Relaxed structures: amorphous B57N38C5 at 2.523 g/cm³

A learned potential made each cell by melting and quenching, and DFT then relaxed it at 0 K.

A cell of the glass, at a fixed density (B56C5N38), relaxed in r2SCAN+rVV10:
99
Lattice="9.2376 0 0 0 9.2376 0 0 0 9.2376" pbc="T T T"
B 5.326 2.106 0.207
B 2.245 7.547 0.225
B 8.934 1.629 0.289
N 6.011 3.365 0.338
B 4.626 6.05 0.27
N 8.352 4.363 0.529
B 8.102 5.821 0.5
B 1.408 9.113 0.535
B 2.848 5.978 0.576
B 0.646 7.334 0.644
B 3.856 7.517 0.764
B 1.838 4.527 1.115
N 6.986 0.079 1.162
B 5.25 4.184 1.319
B 6.811 6.494 1.283
B 4.154 2.038 1.436
N 8.585 2.037 1.626
C 5.493 5.639 1.649
B 2.134 0.441 1.939
B 7.388 1.294 1.888
N 4.108 3.415 1.904
B 8.765 3.549 2.033
N 0.276 7.362 2.02
B 6.974 8.185 2.043
N 3.45 0.993 2.144
N 4.377 7.87 2.099
B 8.302 6.598 2.219
N 1.012 4.134 2.314
B 4.905 6.63 2.673
B 4.079 9.067 2.837
N 6.489 1.605 3.017
N 7.685 3.779 3.104
B 0.999 7.907 3.209
N 1.495 9.223 3.155
B 6.526 3.001 3.313
B 3.978 3.631 3.338
N 7.134 8.483 3.515
B 1.488 4.197 3.698
C 8.116 6.212 3.686
B 7.058 0.61 3.898
N 5.31 3.633 3.982
B 7.595 4.863 4.017
N 4.924 6.476 4.095
B 1.395 0.943 4.231
N 2.869 4.009 4.17
N 4.218 8.958 4.282
B 0.247 6.01 4.372
N 1.198 7.091 4.425
B 7.476 7.382 4.417
B 5.303 5.172 4.672
N 0.581 4.656 4.809
B 4.314 7.602 4.783
B 0 1.54 4.931
N 7.85 1.133 5.018
N 2.471 1.484 4.968
B 3.655 0.726 5.214
N 6.757 4.794 5.253
B 5.693 3.57 5.53
B 3.236 4.041 5.622
B 1.966 7.069 5.699
N 4.56 4.625 5.926
N 7.248 7.205 5.852
N 3.439 7.321 5.933
N 0.347 2.518 6.044
B 0.299 4.023 6.051
B 7.26 1.804 6.206
B 1.868 2.127 6.265
N 5.964 2.394 6.3
B 6.901 5.858 6.278
B 8.21 0.352 6.59
N 4.139 0.775 6.596
N 2.588 3.424 6.729
B 7.195 8.264 6.875
N 1.418 6.686 6.964
B 5.277 1.401 7.118
B 8.589 1.975 7.132
N 1.809 0.98 7.228
C 3.793 7.179 7.247
N 9.172 4.682 7.291
B 4.89 5.152 7.28
B 3.051 0.432 7.531
N 6.257 5.539 7.53
B 0.443 0.574 7.557
B 0.312 6.036 7.653
B 2.483 6.767 7.966
B 2.6 4.036 8.059
C 6.407 8.016 8.17
C 3.713 5.2 8.341
B 4.9 7.536 8.346
N 5.774 1.156 8.489
N 8.414 2.567 8.486
B 0.093 3.886 8.622
B 3.321 8.381 8.563
B 6.404 6.543 8.672
N 9.118 6.559 8.942
N 0.329 0.443 9.05
B 6.415 0.014 9.057
N 1.561 3.861 9.057
B 7.37 3.455 9.187

A cell of the glass, at a fixed density (B56C5N38), relaxed in r2SCAN+rVV10:
99
Lattice="9.2376 0 0 0 9.2376 0 0 0 9.2376" pbc="T T T"
B 1.355 2.899 0.045
N 9.208 2.424 0.111
B 0.568 5.332 0.111
B 8.852 7.464 0.108
N 2.453 1.875 0.161
N 3.148 6.013 0.156
B 6.605 5.141 0.429
B 4.005 2.516 0.475
B 2.264 0.418 0.611
N 1.42 4.242 0.689
B 2.644 7.225 0.682
N 5.753 8.528 0.828
B 6.43 2.362 0.908
N 6.24 3.912 1.027
C 0.344 6.596 1.047
N 3.834 3.817 1.131
B 2.805 4.831 1.082
N 4.995 1.765 1.35
B 8.906 2.309 1.52
C 6.906 6.279 1.511
B 6.781 7.834 1.548
B 5.22 0.326 1.576
B 4.987 4.353 1.725
B 8.379 5.892 1.905
N 2.011 0.357 1.993
C 7.532 1.985 2.078
B 1.661 6.972 2.056
B 1.048 4.04 2.22
B 2.15 1.688 2.542
N 0.888 2.555 2.5
N 7.633 8.506 2.561
C 2.354 5.421 2.698
B 8.01 0.64 2.829
N 4.898 5.345 2.826
B 6.105 6.099 2.868
B 1.86 8.43 2.851
N 4.971 0.249 2.978
B 4.684 1.865 2.97
B 8.806 4.777 3.08
N 3.234 2.176 3.298
B 7.017 2.879 3.32
B 1.026 5.356 3.331
B 3.678 5.697 3.546
B 7.807 7.628 3.707
N 5.666 2.657 3.81
N 8.984 0.865 3.919
B 0.511 2.103 3.95
N 7.867 3.914 3.952
N 6.654 6.783 4.017
B 4.91 9.031 4.198
N 1.949 8.781 4.319
B 2.798 2.736 4.561
N 8.939 7.618 4.555
B 0.43 8.927 4.707
N 1.374 2.65 4.947
N 3.609 6.349 4.863
B 5.2 3.284 5.037
B 3.056 9.101 5.029
B 7.411 4.377 5.238
B 9.2 6.41 5.299
B 6.706 6.446 5.397
N 3.795 3.252 5.462
B 4.506 8.939 5.694
B 2.549 6.4 5.786
N 6.148 4.044 5.851
N 7.957 5.711 5.881
N 1.181 5.923 5.888
B 4.416 7.223 5.899
N 0.296 0.057 6.222
B 8.493 1.215 6.242
C 7.216 0.37 6.282
N 5.723 6.617 6.403
B 5.722 0.606 6.515
B 1.196 2.598 6.485
B 3.369 3.921 6.68
B 8.286 8.663 6.769
B 1.598 0.128 6.903
N 8.902 2.432 6.874
N 2.082 1.421 6.998
B 5.632 4.949 6.964
B 1.053 4.963 7.019
N 3.158 6.981 7.099
N 1.931 3.825 7.166
N 4.242 4.791 7.389
B 7.994 5.762 7.491
B 5.597 1.8 7.696
B 2.505 8.19 7.68
B 6.32 6.892 7.806
B 6.872 0.373 7.929
B 3.044 1.779 7.986
N 0.032 5.23 8.013
N 6.675 5.374 8.143
B 3.58 5.907 8.052
N 4.352 2.193 8.241
B 8.31 2.333 8.219
B 7.88 7.904 8.176
N 6.875 1.906 8.571
B 6.111 8.307 8.645
N 2.598 8.457 9.101

A cell of the glass, at a fixed density (B56C5N38), relaxed in r2SCAN+rVV10:
99
Lattice="9.2376 0 0 0 9.2376 0 0 0 9.2376" pbc="T T T"
N 1.197 1.696 0.335
N 3.594 3.485 0.292
N 6.726 9.211 0.367
B 7.518 5.253 0.492
B 5.207 8.954 0.528
B 2.338 4.095 0.764
B 3.776 2.137 0.851
N 8.516 2.988 0.979
N 7.921 6.561 1.141
N 9.186 8.823 1.152
N 6.633 4.38 1.329
B 9.17 7.29 1.254
B 0.374 2.168 1.42
B 7.697 9.035 1.371
B 7.177 3.066 1.537
N 0.996 6.666 1.918
N 4.799 8.804 2.041
N 2.146 4.551 2.077
B 6.988 7.117 2.064
B 5.657 4.985 2.153
N 5.753 6.463 2.222
B 2.247 7.371 2.189
N 2.294 8.826 2.198
B 3.514 0.327 2.302
N 3.679 1.817 2.259
B 0.861 5.26 2.334
B 0.853 0.067 2.423
B 4.645 7.314 2.378
B 3.375 5.155 2.632
N 3.4 6.628 2.581
N 0.618 1.555 2.674
N 7.206 8.549 2.68
B 6.718 1.992 2.757
B 5.931 0.289 2.96
C 4.601 4.277 3.124
N 9.104 4.62 3.136
B 4.184 2.66 3.363
N 7.412 2.698 3.849
N 0.416 8.656 3.817
B 8.006 4.055 3.931
B 1.074 1.835 3.985
B 8.05 8.64 3.994
B 0.772 4.35 4.308
B 5.244 0.481 4.513
B 4.979 4.926 4.529
B 0.231 7.378 4.519
B 1.281 0.346 4.649
N 8.065 7.191 4.581
N 1.327 3.097 4.653
C 4.392 1.952 4.806
N 5.735 6.153 4.905
N 7.83 0.49 4.982
B 7.802 1.938 5.044
B 7.205 6.127 4.959
B 3.724 0.547 5.153
N 7.736 4.747 5.235
N 1.265 6.809 5.285
B 1.224 5.42 5.43
B 6.561 0.458 5.629
N 4.291 4.328 5.642
B 4.905 7.077 5.601
B 2.451 7.534 5.648
C 2.399 9.09 5.6
N 3.552 6.646 5.882
B 5.259 8.707 5.899
B 4.563 2.956 6.005
B 1.654 3.191 6.062
B 3.337 5.23 6.102
N 8.165 2.581 6.298
B 7.827 3.971 6.515
N 1.961 4.687 6.53
B 1.894 0.533 6.958
B 6.004 0.502 7.149
B 9 1.711 7.149
C 1.415 2.053 7.068
B 6.343 8.112 7.052
N 4.761 2.849 7.457
N 6.974 6.918 7.519
B 8.342 6.282 7.734
B 4.947 1.501 7.941
N 0.482 6.505 7.931
B 1.533 5.313 7.999
B 6.33 5.665 8.039
N 8.628 0.692 8.081
B 7.818 4.74 8.08
B 1.628 7.345 8.228
B 7.237 0.326 8.302
C 1.869 8.869 8.27
B 4.44 3.948 8.417
N 4.914 5.388 8.352
B 1.386 2.583 8.508
N 2.583 6.291 8.537
B 3.993 6.52 8.639
B 3.359 8.969 8.777
N 1.192 4.075 8.931
N 4.334 7.936 8.94
B 0.601 0.356 9.072
N 4.26 1.004 9.18
B 8.874 3.955 9.216
